Relaxed structures from a DFT study of H at the Σ5 (001) twist grain boundary in bcc Mo

They can include metastable forms and reference structures, such as a clean host or a free molecule. Learned potentials proposed many of the starting structures, and made any amorphous part.

A slab (HMo164), relaxed in r2SCAN with the first 32 atoms held:
165
Lattice="9.9636 0 0 0 9.9636 0 0 0 38.3" pbc="T T F"
Mo 6.091 0.108 15.738
Mo 8.925 0.887 15.743
Mo 5.013 2.987 15.703
Mo 1.109 5.09 15.738
Mo 3.943 5.869 15.743
Mo 0.031 7.969 15.703
Mo 1.841 2.189 15.95
Mo 8.189 3.787 15.952
Mo 6.823 7.171 15.95
Mo 3.207 8.769 15.952
Mo 3.747 1.057 17.239
Mo 6.282 4.921 17.241
Mo 8.729 6.039 17.239
Mo 1.3 9.903 17.241
Mo 6.525 2.136 17.725
Mo 3.495 3.86 17.706
Mo 1.543 7.118 17.725
Mo 8.477 8.842 17.706
Mo 9.441 1.721 18.032
Mo 0.591 4.265 18.031
Mo 4.458 6.703 18.032
Mo 5.572 9.247 18.031
Mo 1.653 2.368 19.405
Mo 8.374 3.621 19.4
Mo 6.635 7.35 19.405
Mo 3.392 8.603 19.4
Mo 7.506 0.505 19.589
Mo 4.61 1.551 19.585
Mo 5.417 4.436 19.588
Mo 2.524 5.487 19.589
Mo 9.592 6.533 19.585
Mo 0.435 9.418 19.588
H 6.498 8.467 5.373
Mo 9.242 0.92 6.507
Mo 1.836 2.116 6.499
Mo 5.212 2.813 6.504
Mo 7.816 4.146 6.51
Mo 1.216 4.844 6.494
Mo 3.779 6.058 6.508
Mo 7.086 7.021 6.492
Mo 9.818 8.052 6.521
Mo 3.209 8.891 6.522
Mo 5.915 9.924 6.486
Mo 4.02 0.986 7.928
Mo 7.029 1.984 7.926
Mo 0.015 2.995 7.931
Mo 3.04 3.979 7.931
Mo 5.992 4.99 7.924
Mo 8.998 5.983 7.924
Mo 1.998 6.984 7.939
Mo 1.053 9.952 7.946
Mo 5.008 7.96 7.963
Mo 8.011 8.972 7.964
Mo 6.011 0.007 9.543
Mo 9.011 0.999 9.546
Mo 2.033 1.995 9.539
Mo 5.023 2.979 9.527
Mo 7.998 3.995 9.545
Mo 1.021 4.983 9.526
Mo 4.011 5.966 9.546
Mo 7.005 6.969 9.555
Mo 0.032 7.966 9.551
Mo 3.021 8.967 9.566
Mo 4.016 0.997 11.108
Mo 7.01 1.999 11.091
Mo 0.031 2.99 11.092
Mo 3.026 3.98 11.092
Mo 6.011 4.976 11.101
Mo 8.993 5.977 11.108
Mo 2.021 6.975 11.096
Mo 5.012 7.967 11.101
Mo 8.008 8.966 11.102
Mo 1.038 9.962 11.107
Mo 6.007 0.011 12.675
Mo 9.004 0.987 12.675
Mo 2.016 1.997 12.717
Mo 5.016 2.987 12.662
Mo 8.012 3.981 12.718
Mo 1.029 4.988 12.67
Mo 4.018 5.968 12.676
Mo 6.999 6.976 12.723
Mo 0.031 7.973 12.67
Mo 3.034 8.962 12.726
Mo 7.006 2.013 14.227
Mo 0.035 2.992 14.22
Mo 3.024 3.963 14.227
Mo 2.024 6.993 14.228
Mo 5.015 7.969 14.224
Mo 8.007 8.947 14.231
Mo 1.069 0.009 14.258
Mo 3.98 0.987 14.259
Mo 6.053 4.987 14.258
Mo 8.958 5.968 14.259
Mo 2.522 0.504 21.051
Mo 9.501 1.537 21.054
Mo 6.526 2.494 21.066
Mo 3.499 3.496 21.064
Mo 0.528 4.455 21.055
Mo 7.504 5.486 21.052
Mo 4.519 6.518 21.055
Mo 1.545 7.475 21.066
Mo 8.481 8.478 21.064
Mo 5.51 9.437 21.054
Mo 1.528 2.488 22.621
Mo 8.499 3.503 22.622
Mo 6.51 7.47 22.621
Mo 3.518 8.485 22.622
Mo 7.503 0.505 22.658
Mo 4.517 1.502 22.659
Mo 5.509 4.49 22.658
Mo 2.522 5.487 22.658
Mo 9.499 6.484 22.659
Mo 0.527 9.472 22.658
Mo 2.521 0.503 24.197
Mo 9.496 1.506 24.197
Mo 6.511 2.498 24.196
Mo 3.518 3.491 24.203
Mo 0.531 4.49 24.197
Mo 7.503 5.485 24.197
Mo 4.515 6.488 24.197
Mo 1.53 7.48 24.196
Mo 8.499 8.473 24.203
Mo 5.513 9.472 24.196
Mo 7.502 0.508 25.804
Mo 4.522 1.503 25.803
Mo 1.528 2.497 25.782
Mo 8.497 3.492 25.796
Mo 5.511 4.489 25.803
Mo 2.52 5.49 25.804
Mo 9.504 6.485 25.803
Mo 6.51 7.479 25.782
Mo 3.515 8.474 25.796
Mo 0.53 9.471 25.803
Mo 2.521 0.495 27.345
Mo 9.487 1.502 27.342
Mo 6.509 2.498 27.318
Mo 3.529 3.493 27.345
Mo 0.53 4.501 27.341
Mo 7.503 5.477 27.345
Mo 4.505 6.484 27.342
Mo 1.527 7.48 27.318
Mo 8.511 8.475 27.345
Mo 5.512 9.483 27.341
Mo 1.526 2.497 28.9
Mo 6.508 7.479 28.9
Mo 7.484 0.514 28.982
Mo 4.525 1.522 28.984
Mo 8.492 3.476 28.983
Mo 5.531 4.482 28.982
Mo 2.502 5.496 28.982
Mo 9.507 6.504 28.984
Mo 3.511 8.457 28.983
Mo 0.55 9.464 28.983
Mo 6.51 2.5 30.324
Mo 1.528 7.482 30.324
Mo 2.536 0.635 30.422
Mo 9.625 1.488 30.421
Mo 3.388 3.51 30.424
Mo 0.515 4.362 30.42
Mo 7.518 5.618 30.422
Mo 4.644 6.47 30.421
Mo 8.37 8.491 30.424
Mo 5.497 9.344 30.42
Mo 1.526 2.5 31.805
Mo 6.507 7.482 31.806

A slab (HMo164), relaxed in r2SCAN with the first 32 atoms held:
165
Lattice="9.9636 0 0 0 9.9636 0 0 0 38.3" pbc="T T F"
Mo 6.091 0.108 15.738
Mo 8.925 0.887 15.743
Mo 5.013 2.987 15.703
Mo 1.109 5.09 15.738
Mo 3.943 5.869 15.743
Mo 0.031 7.969 15.703
Mo 1.841 2.189 15.95
Mo 8.189 3.787 15.952
Mo 6.823 7.171 15.95
Mo 3.207 8.769 15.952
Mo 3.747 1.057 17.239
Mo 6.282 4.921 17.241
Mo 8.729 6.039 17.239
Mo 1.3 9.903 17.241
Mo 6.525 2.136 17.725
Mo 3.495 3.86 17.706
Mo 1.543 7.118 17.725
Mo 8.477 8.842 17.706
Mo 9.441 1.721 18.032
Mo 0.591 4.265 18.031
Mo 4.458 6.703 18.032
Mo 5.572 9.247 18.031
Mo 1.653 2.368 19.405
Mo 8.374 3.621 19.4
Mo 6.635 7.35 19.405
Mo 3.392 8.603 19.4
Mo 7.506 0.505 19.589
Mo 4.61 1.551 19.585
Mo 5.417 4.436 19.588
Mo 2.524 5.487 19.589
Mo 9.592 6.533 19.585
Mo 0.435 9.418 19.588
H 6.52 3.476 5.031
Mo 5.248 3.182 6.436
Mo 7.783 3.794 6.44
Mo 9.123 1.213 6.498
Mo 1.904 1.782 6.507
Mo 1.148 5.199 6.504
Mo 3.913 5.751 6.497
Mo 7.132 7.186 6.509
Mo 9.874 7.74 6.498
Mo 3.143 9.194 6.501
Mo 5.88 9.748 6.506
Mo 4.029 1.017 7.948
Mo 0.045 2.995 7.932
Mo 3.013 3.977 7.933
Mo 8.994 5.953 7.948
Mo 2.036 6.988 7.936
Mo 5.006 7.956 7.937
Mo 8.014 8.98 7.938
Mo 1.022 9.953 7.942
Mo 7.016 1.979 7.96
Mo 6.007 4.995 7.964
Mo 9.01 0.996 9.542
Mo 5.016 2.989 9.527
Mo 8.008 3.983 9.543
Mo 1.029 4.984 9.538
Mo 4.012 5.971 9.541
Mo 7.008 6.98 9.547
Mo 0.033 7.968 9.534
Mo 6.012 9.962 9.536
Mo 2.028 1.992 9.55
Mo 3.024 8.969 9.55
Mo 1.035 -0.001 11.108
Mo 4.016 0.996 11.111
Mo 7.007 1.996 11.102
Mo 0.035 2.988 11.096
Mo 3.023 3.982 11.095
Mo 6.015 4.981 11.113
Mo 8.997 5.978 11.112
Mo 2.026 6.976 11.094
Mo 5.014 7.969 11.097
Mo 8.009 8.965 11.098
Mo 6.01 0.008 12.674
Mo 9.004 0.988 12.675
Mo 2.016 1.994 12.72
Mo 5.017 2.991 12.663
Mo 8.015 3.979 12.72
Mo 1.03 4.992 12.673
Mo 4.02 5.967 12.674
Mo 6.999 6.98 12.721
Mo 0.032 7.967 12.664
Mo 3.034 8.964 12.72
Mo 7.006 2.013 14.232
Mo 0.035 2.99 14.223
Mo 3.026 3.965 14.229
Mo 2.023 6.994 14.229
Mo 5.015 7.968 14.223
Mo 8.008 8.947 14.231
Mo 1.073 0.01 14.26
Mo 3.978 0.984 14.26
Mo 6.053 4.989 14.263
Mo 8.96 5.97 14.262
Mo 2.523 0.504 21.051
Mo 9.501 1.536 21.055
Mo 6.526 2.494 21.066
Mo 3.499 3.496 21.064
Mo 0.528 4.455 21.054
Mo 7.504 5.486 21.051
Mo 4.519 6.518 21.054
Mo 1.545 7.476 21.066
Mo 8.481 8.477 21.064
Mo 5.51 9.437 21.055
Mo 1.528 2.488 22.621
Mo 8.499 3.503 22.622
Mo 6.51 7.47 22.621
Mo 3.518 8.485 22.622
Mo 7.503 0.505 22.658
Mo 4.517 1.502 22.658
Mo 5.509 4.49 22.658
Mo 2.521 5.487 22.658
Mo 9.499 6.484 22.659
Mo 0.527 9.472 22.658
Mo 2.521 0.503 24.197
Mo 9.496 1.506 24.197
Mo 6.511 2.498 24.196
Mo 3.518 3.491 24.203
Mo 0.531 4.49 24.196
Mo 7.503 5.485 24.197
Mo 4.515 6.488 24.197
Mo 1.53 7.48 24.196
Mo 8.499 8.473 24.203
Mo 5.513 9.472 24.197
Mo 7.502 0.508 25.804
Mo 4.522 1.503 25.803
Mo 1.528 2.497 25.782
Mo 8.497 3.492 25.796
Mo 5.511 4.489 25.803
Mo 2.52 5.49 25.805
Mo 9.504 6.485 25.803
Mo 6.51 7.479 25.782
Mo 3.515 8.474 25.796
Mo 0.53 9.47 25.803
Mo 2.522 0.495 27.345
Mo 9.487 1.502 27.342
Mo 6.509 2.498 27.318
Mo 3.529 3.493 27.345
Mo 0.53 4.501 27.341
Mo 7.503 5.477 27.345
Mo 4.505 6.484 27.342
Mo 1.527 7.48 27.318
Mo 8.511 8.475 27.345
Mo 5.512 9.483 27.341
Mo 1.526 2.497 28.9
Mo 6.508 7.478 28.9
Mo 7.484 0.514 28.982
Mo 4.525 1.522 28.984
Mo 8.492 3.476 28.983
Mo 5.531 4.482 28.982
Mo 2.502 5.496 28.982
Mo 9.507 6.504 28.984
Mo 3.51 8.457 28.983
Mo 0.549 9.464 28.982
Mo 6.509 2.5 30.324
Mo 1.527 7.482 30.324
Mo 2.535 0.636 30.422
Mo 9.626 1.488 30.422
Mo 3.388 3.509 30.424
Mo 0.515 4.362 30.42
Mo 7.517 5.617 30.422
Mo 4.645 6.47 30.421
Mo 8.37 8.491 30.424
Mo 5.497 9.344 30.42
Mo 1.526 2.501 31.806
Mo 6.508 7.483 31.806

A slab (HMo164), relaxed in r2SCAN with the first 32 atoms held:
165
Lattice="9.9636 0 0 0 9.9636 0 0 0 38.3" pbc="T T F"
Mo 6.091 0.108 15.738
Mo 8.925 0.887 15.743
Mo 5.013 2.987 15.703
Mo 1.109 5.09 15.738
Mo 3.943 5.869 15.743
Mo 0.031 7.969 15.703
Mo 1.841 2.189 15.95
Mo 8.189 3.787 15.952
Mo 6.823 7.171 15.95
Mo 3.207 8.769 15.952
Mo 3.747 1.057 17.239
Mo 6.282 4.921 17.241
Mo 8.729 6.039 17.239
Mo 1.3 9.903 17.241
Mo 6.525 2.136 17.725
Mo 3.495 3.86 17.706
Mo 1.543 7.118 17.725
Mo 8.477 8.842 17.706
Mo 9.441 1.721 18.032
Mo 0.591 4.265 18.031
Mo 4.458 6.703 18.032
Mo 5.572 9.247 18.031
Mo 1.653 2.368 19.405
Mo 8.374 3.621 19.4
Mo 6.635 7.35 19.405
Mo 3.392 8.603 19.4
Mo 7.506 0.505 19.589
Mo 4.61 1.551 19.585
Mo 5.417 4.436 19.588
Mo 2.524 5.487 19.589
Mo 9.592 6.533 19.585
Mo 0.435 9.418 19.588
Mo 5.79 0.107 6.501
Mo 9.226 0.884 6.501
Mo 1.806 2.095 6.504
Mo 5.24 2.875 6.502
Mo 7.787 4.091 6.504
Mo 1.253 4.866 6.5
Mo 3.8 6.089 6.5
Mo 7.229 6.865 6.504
Mo 9.777 8.08 6.501
Mo 3.247 8.861 6.504
Mo 4.007 1.001 7.945
Mo 7.024 1.985 7.943
Mo 0.021 2.996 7.94
Mo 3.039 3.976 7.941
Mo 6.001 4.988 7.944
Mo 9.015 5.968 7.944
Mo 2.013 6.979 7.941
Mo 5.031 7.96 7.94
Mo 7.992 8.971 7.943
Mo 1.045 9.955 7.946
Mo 6.009 0.003 9.538
Mo 9.007 0.99 9.538
Mo 2.025 1.993 9.549
Mo 5.021 2.988 9.534
Mo 8.004 3.984 9.55
Mo 1.033 4.982 9.538
Mo 4.019 5.974 9.538
Mo 7.012 6.972 9.55
Mo 0.031 7.968 9.534
Mo 3.027 8.963 9.549
Mo 4.015 0.996 11.109
Mo 7.008 1.994 11.099
Mo 0.034 2.988 11.098
Mo 3.027 3.982 11.098
Mo 6.017 4.979 11.11
Mo 8.998 5.977 11.11
Mo 2.025 6.975 11.098
Mo 5.018 7.969 11.098
Mo 8.007 8.963 11.099
Mo 1.037 9.961 11.109
Mo 6.009 0.009 12.673
Mo 9.006 0.984 12.674
Mo 2.015 1.995 12.721
Mo 5.017 2.986 12.665
Mo 8.014 3.98 12.721
Mo 1.032 4.988 12.674
Mo 4.019 5.969 12.675
Mo 7 6.977 12.721
Mo 0.033 7.971 12.665
Mo 3.035 8.962 12.72
Mo 7.006 2.012 14.23
Mo 0.034 2.99 14.222
Mo 3.026 3.964 14.229
Mo 2.025 6.994 14.229
Mo 5.016 7.969 14.222
Mo 8.008 8.947 14.229
Mo 1.07 0.008 14.26
Mo 3.98 0.985 14.259
Mo 6.055 4.988 14.261
Mo 8.959 5.969 14.26
Mo 2.521 0.503 21.05
Mo 9.499 1.536 21.055
Mo 6.525 2.493 21.066
Mo 3.498 3.495 21.064
Mo 0.526 4.454 21.055
Mo 7.503 5.484 21.052
Mo 4.517 6.516 21.055
Mo 1.543 7.474 21.065
Mo 8.48 8.476 21.063
Mo 5.508 9.435 21.053
Mo 1.525 2.486 22.622
Mo 8.497 3.501 22.623
Mo 6.508 7.468 22.62
Mo 3.515 8.482 22.621
Mo 7.5 0.503 22.658
Mo 4.514 1.5 22.657
Mo 5.507 4.488 22.659
Mo 2.518 5.484 22.658
Mo 9.496 6.481 22.659
Mo 0.524 9.47 22.657
Mo 2.516 0.499 24.195
Mo 9.492 1.504 24.198
Mo 6.508 2.495 24.196
Mo 3.513 3.488 24.202
Mo 0.527 4.486 24.2
Mo 7.499 5.481 24.201
Mo 4.511 6.485 24.195
Mo 1.525 7.475 24.194
Mo 8.495 8.47 24.201
Mo 5.508 9.468 24.195
Mo 7.497 0.504 25.803
Mo 4.515 1.501 25.8
Mo 1.521 2.494 25.785
Mo 8.491 3.488 25.802
Mo 5.507 4.486 25.805
Mo 2.514 5.485 25.806
Mo 9.499 6.48 25.805
Mo 6.506 7.473 25.778
Mo 3.511 8.469 25.793
Mo 0.525 9.465 25.803
Mo 2.514 0.49 27.34
Mo 9.479 1.496 27.346
Mo 6.501 2.491 27.315
Mo 3.521 3.49 27.342
Mo 4.504 6.479 27.338
Mo 1.523 7.473 27.312
Mo 8.506 8.472 27.343
Mo 5.506 9.475 27.336
Mo 0.522 4.495 27.352
Mo 7.498 5.474 27.359
Mo 1.524 2.487 28.902
Mo 6.497 7.487 28.89
Mo 7.478 0.504 28.979
Mo 4.527 1.519 28.978
Mo 8.48 3.454 28.984
Mo 5.527 4.476 28.982
Mo 2.494 5.497 28.982
Mo 9.502 6.509 28.983
Mo 3.498 8.451 28.982
Mo 0.546 9.46 28.985
Mo 6.473 2.478 30.323
Mo 1.527 7.467 30.324
Mo 2.551 0.634 30.423
Mo 9.639 1.447 30.416
Mo 3.378 3.514 30.425
Mo 0.494 4.343 30.448
Mo 4.653 6.466 30.413
Mo 8.359 8.488 30.419
Mo 5.486 9.34 30.413
Mo 7.513 5.601 30.465
H 8.59 4.116 31.014
Mo 1.546 2.488 31.814
Mo 6.501 7.473 31.81

A slab (HMo164), relaxed in r2SCAN with the first 32 atoms held:
165
Lattice="9.9636 0 0 0 9.9636 0 0 0 38.3" pbc="T T F"
Mo 6.091 0.108 15.738
Mo 8.925 0.887 15.743
Mo 5.013 2.987 15.703
Mo 1.109 5.09 15.738
Mo 3.943 5.869 15.743
Mo 0.031 7.969 15.703
Mo 1.841 2.189 15.95
Mo 8.189 3.787 15.952
Mo 6.823 7.171 15.95
Mo 3.207 8.769 15.952
Mo 3.747 1.057 17.239
Mo 6.282 4.921 17.241
Mo 8.729 6.039 17.239
Mo 1.3 9.903 17.241
Mo 6.525 2.136 17.725
Mo 3.495 3.86 17.706
Mo 1.543 7.118 17.725
Mo 8.477 8.842 17.706
Mo 9.441 1.721 18.032
Mo 0.591 4.265 18.031
Mo 4.458 6.703 18.032
Mo 5.572 9.247 18.031
Mo 1.653 2.368 19.405
Mo 8.374 3.621 19.4
Mo 6.635 7.35 19.405
Mo 3.392 8.603 19.4
Mo 7.506 0.505 19.589
Mo 4.61 1.551 19.585
Mo 5.417 4.436 19.588
Mo 2.524 5.487 19.589
Mo 9.592 6.533 19.585
Mo 0.435 9.418 19.588
H 9.526 9.469 5.031
Mo 8.979 0.693 6.434
Mo 0.064 8.267 6.439
Mo 6.111 0.246 6.493
Mo 2.122 2.212 6.51
Mo 4.899 2.771 6.501
Mo 8.102 4.205 6.515
Mo 0.926 4.753 6.511
Mo 4.139 6.191 6.5
Mo 6.911 6.753 6.51
Mo 2.929 8.73 6.498
Mo 4.011 0.976 7.94
Mo 7.007 2.011 7.936
Mo 0.019 2.97 7.941
Mo 3.026 3.995 7.943
Mo 6.008 4.973 7.948
Mo 9.016 5.991 7.946
Mo 2.029 6.957 7.935
Mo 5.025 7.987 7.935
Mo 1.044 0.003 7.961
Mo 7.992 8.962 7.955
Mo 6.009 0.009 9.536
Mo 8.999 0.993 9.528
Mo 2.027 1.995 9.549
Mo 5.009 2.987 9.536
Mo 1.029 4.984 9.544
Mo 4.024 5.976 9.54
Mo 7.008 6.973 9.55
Mo 0.037 7.968 9.526
Mo 3.026 8.958 9.55
Mo 8.004 3.985 9.556
Mo 4.015 0.993 11.107
Mo 7.007 1.996 11.096
Mo 0.034 2.989 11.099
Mo 3.024 3.982 11.101
Mo 6.017 4.979 11.112
Mo 8.996 5.978 11.11
Mo 2.025 6.975 11.098
Mo 5.017 7.971 11.095
Mo 8.006 8.965 11.099
Mo 1.035 9.961 11.111
Mo 6.011 0.011 12.673
Mo 9.002 0.985 12.671
Mo 2.016 1.998 12.721
Mo 5.015 2.986 12.664
Mo 8.015 3.982 12.722
Mo 1.027 4.988 12.677
Mo 4.02 5.969 12.675
Mo 6.998 6.977 12.721
Mo 0.035 7.972 12.662
Mo 3.032 8.96 12.722
Mo 7.005 2.011 14.229
Mo 0.033 2.988 14.224
Mo 3.025 3.965 14.231
Mo 2.024 6.995 14.23
Mo 5.016 7.971 14.222
Mo 8.009 8.947 14.23
Mo 1.07 0.007 14.262
Mo 3.978 0.987 14.26
Mo 6.054 4.99 14.261
Mo 8.959 5.967 14.259
Mo 2.522 0.504 21.051
Mo 9.501 1.536 21.054
Mo 6.526 2.494 21.066
Mo 3.499 3.496 21.064
Mo 0.528 4.455 21.055
Mo 7.504 5.486 21.051
Mo 4.519 6.518 21.055
Mo 1.545 7.476 21.066
Mo 8.481 8.478 21.064
Mo 5.51 9.437 21.054
Mo 1.528 2.488 22.621
Mo 8.499 3.503 22.622
Mo 6.51 7.47 22.621
Mo 3.518 8.485 22.622
Mo 7.503 0.505 22.658
Mo 4.517 1.502 22.659
Mo 5.509 4.49 22.658
Mo 2.522 5.487 22.658
Mo 9.499 6.484 22.658
Mo 0.527 9.472 22.658
Mo 2.521 0.503 24.197
Mo 9.496 1.506 24.197
Mo 6.511 2.498 24.196
Mo 3.518 3.491 24.203
Mo 0.531 4.49 24.197
Mo 7.503 5.485 24.197
Mo 4.514 6.488 24.197
Mo 1.529 7.48 24.196
Mo 8.499 8.473 24.203
Mo 5.513 9.472 24.196
Mo 7.502 0.508 25.805
Mo 4.522 1.503 25.803
Mo 1.528 2.497 25.782
Mo 8.497 3.492 25.796
Mo 5.511 4.489 25.803
Mo 2.52 5.49 25.804
Mo 9.504 6.485 25.803
Mo 6.51 7.479 25.782
Mo 3.515 8.474 25.796
Mo 0.53 9.471 25.803
Mo 2.521 0.495 27.345
Mo 9.487 1.502 27.342
Mo 6.509 2.498 27.318
Mo 3.529 3.493 27.345
Mo 0.53 4.501 27.342
Mo 7.503 5.477 27.345
Mo 4.505 6.484 27.342
Mo 1.527 7.48 27.318
Mo 8.511 8.475 27.345
Mo 5.512 9.483 27.342
Mo 1.526 2.497 28.9
Mo 6.508 7.479 28.9
Mo 7.484 0.514 28.982
Mo 4.525 1.522 28.984
Mo 8.492 3.476 28.983
Mo 5.531 4.482 28.982
Mo 2.502 5.496 28.982
Mo 9.507 6.504 28.984
Mo 3.51 8.457 28.983
Mo 0.55 9.463 28.983
Mo 6.51 2.5 30.324
Mo 1.528 7.481 30.324
Mo 2.536 0.636 30.422
Mo 9.626 1.488 30.422
Mo 3.388 3.509 30.424
Mo 0.515 4.362 30.42
Mo 7.517 5.618 30.422
Mo 4.644 6.47 30.422
Mo 8.37 8.491 30.424
Mo 5.497 9.344 30.42
Mo 1.525 2.499 31.806
Mo 6.506 7.481 31.806

A slab (HMo164), relaxed in r2SCAN with the first 32 atoms held:
165
Lattice="9.9636 0 0 0 9.9636 0 0 0 38.3" pbc="T T F"
Mo 6.091 0.108 15.738
Mo 8.925 0.887 15.743
Mo 5.013 2.987 15.703
Mo 1.109 5.09 15.738
Mo 3.943 5.869 15.743
Mo 0.031 7.969 15.703
Mo 1.841 2.189 15.95
Mo 8.189 3.787 15.952
Mo 6.823 7.171 15.95
Mo 3.207 8.769 15.952
Mo 3.747 1.057 17.239
Mo 6.282 4.921 17.241
Mo 8.729 6.039 17.239
Mo 1.3 9.903 17.241
Mo 6.525 2.136 17.725
Mo 3.495 3.86 17.706
Mo 1.543 7.118 17.725
Mo 8.477 8.842 17.706
Mo 9.441 1.721 18.032
Mo 0.591 4.265 18.031
Mo 4.458 6.703 18.032
Mo 5.572 9.247 18.031
Mo 1.653 2.368 19.405
Mo 8.374 3.621 19.4
Mo 6.635 7.35 19.405
Mo 3.392 8.603 19.4
Mo 7.506 0.505 19.589
Mo 4.61 1.551 19.585
Mo 5.417 4.436 19.588
Mo 2.524 5.487 19.589
Mo 9.592 6.533 19.585
Mo 0.435 9.418 19.588
H 3.509 7.475 5.036
Mo 3.821 6.202 6.439
Mo 3.225 8.751 6.44
Mo 5.785 0.116 6.499
Mo 9.234 0.875 6.498
Mo 1.809 2.109 6.508
Mo 5.234 2.865 6.505
Mo 7.777 4.101 6.501
Mo 1.25 4.862 6.498
Mo 7.224 6.85 6.511
Mo 9.779 8.096 6.508
Mo 4.012 1.007 7.94
Mo 7.023 1.985 7.941
Mo 0.021 2.998 7.937
Mo 3.031 3.975 7.934
Mo 5.99 4.991 7.948
Mo 9.014 5.967 7.942
Mo 7.99 8.974 7.94
Mo 1.052 9.954 7.949
Mo 2.013 6.968 7.959
Mo 5.028 7.974 7.958
Mo 6.006 0.01 9.542
Mo 9.005 0.992 9.54
Mo 5.016 2.992 9.537
Mo 1.033 4.977 9.543
Mo 4.02 5.973 9.532
Mo 7.012 6.975 9.549
Mo 0.028 7.968 9.533
Mo 3.022 8.967 9.543
Mo 2.027 1.992 9.551
Mo 8.004 3.984 9.552
Mo 4.015 0.998 11.106
Mo 7.006 1.995 11.097
Mo 0.034 2.989 11.096
Mo 3.025 3.982 11.096
Mo 6.018 4.979 11.111
Mo 8.998 5.977 11.11
Mo 2.024 6.976 11.101
Mo 5.015 7.971 11.101
Mo 8.005 8.965 11.098
Mo 1.034 9.962 11.109
Mo 6.008 0.01 12.674
Mo 9.005 0.984 12.674
Mo 2.014 1.997 12.722
Mo 5.017 2.986 12.666
Mo 8.013 3.981 12.721
Mo 1.032 4.988 12.676
Mo 4.018 5.97 12.673
Mo 6.999 6.978 12.72
Mo 0.033 7.971 12.665
Mo 3.034 8.963 12.719
Mo 7.006 2.013 14.23
Mo 0.034 2.989 14.222
Mo 3.026 3.965 14.228
Mo 2.025 6.994 14.23
Mo 5.015 7.97 14.223
Mo 8.007 8.947 14.23
Mo 1.069 0.008 14.261
Mo 3.979 0.987 14.259
Mo 6.055 4.989 14.262
Mo 8.959 5.969 14.26
Mo 2.522 0.504 21.051
Mo 9.501 1.537 21.054
Mo 6.526 2.494 21.066
Mo 3.5 3.496 21.064
Mo 0.528 4.455 21.055
Mo 7.504 5.486 21.052
Mo 4.519 6.518 21.055
Mo 1.544 7.475 21.066
Mo 8.481 8.478 21.064
Mo 5.51 9.437 21.055
Mo 1.528 2.488 22.621
Mo 8.499 3.503 22.622
Mo 6.51 7.47 22.621
Mo 3.518 8.485 22.622
Mo 7.503 0.505 22.658
Mo 4.517 1.502 22.659
Mo 5.509 4.49 22.658
Mo 2.522 5.487 22.658
Mo 9.499 6.484 22.659
Mo 0.527 9.472 22.658
Mo 2.521 0.503 24.197
Mo 9.496 1.506 24.197
Mo 6.511 2.498 24.196
Mo 3.518 3.491 24.203
Mo 0.531 4.49 24.197
Mo 7.503 5.485 24.197
Mo 4.515 6.488 24.197
Mo 1.53 7.48 24.196
Mo 8.499 8.473 24.203
Mo 5.513 9.472 24.196
Mo 7.502 0.508 25.805
Mo 4.522 1.503 25.803
Mo 1.528 2.497 25.782
Mo 8.497 3.492 25.796
Mo 5.511 4.489 25.803
Mo 2.52 5.49 25.804
Mo 9.504 6.485 25.803
Mo 6.51 7.479 25.782
Mo 3.515 8.474 25.796
Mo 0.53 9.471 25.803
Mo 2.522 0.495 27.345
Mo 9.487 1.503 27.342
Mo 6.509 2.498 27.318
Mo 3.529 3.493 27.345
Mo 0.53 4.502 27.341
Mo 7.503 5.477 27.345
Mo 4.505 6.484 27.343
Mo 1.527 7.48 27.318
Mo 8.511 8.475 27.345
Mo 5.512 9.483 27.341
Mo 1.526 2.497 28.9
Mo 6.508 7.479 28.9
Mo 7.484 0.515 28.983
Mo 4.525 1.523 28.984
Mo 8.492 3.476 28.983
Mo 5.531 4.482 28.982
Mo 2.502 5.497 28.983
Mo 9.507 6.504 28.984
Mo 3.51 8.458 28.983
Mo 0.549 9.464 28.982
Mo 6.509 2.501 30.324
Mo 1.527 7.483 30.324
Mo 2.534 0.635 30.422
Mo 9.627 1.489 30.422
Mo 3.389 3.51 30.424
Mo 0.514 4.362 30.42
Mo 7.517 5.617 30.422
Mo 4.645 6.471 30.422
Mo 8.371 8.492 30.424
Mo 5.496 9.344 30.42
Mo 1.527 2.501 31.806
Mo 6.509 7.483 31.806
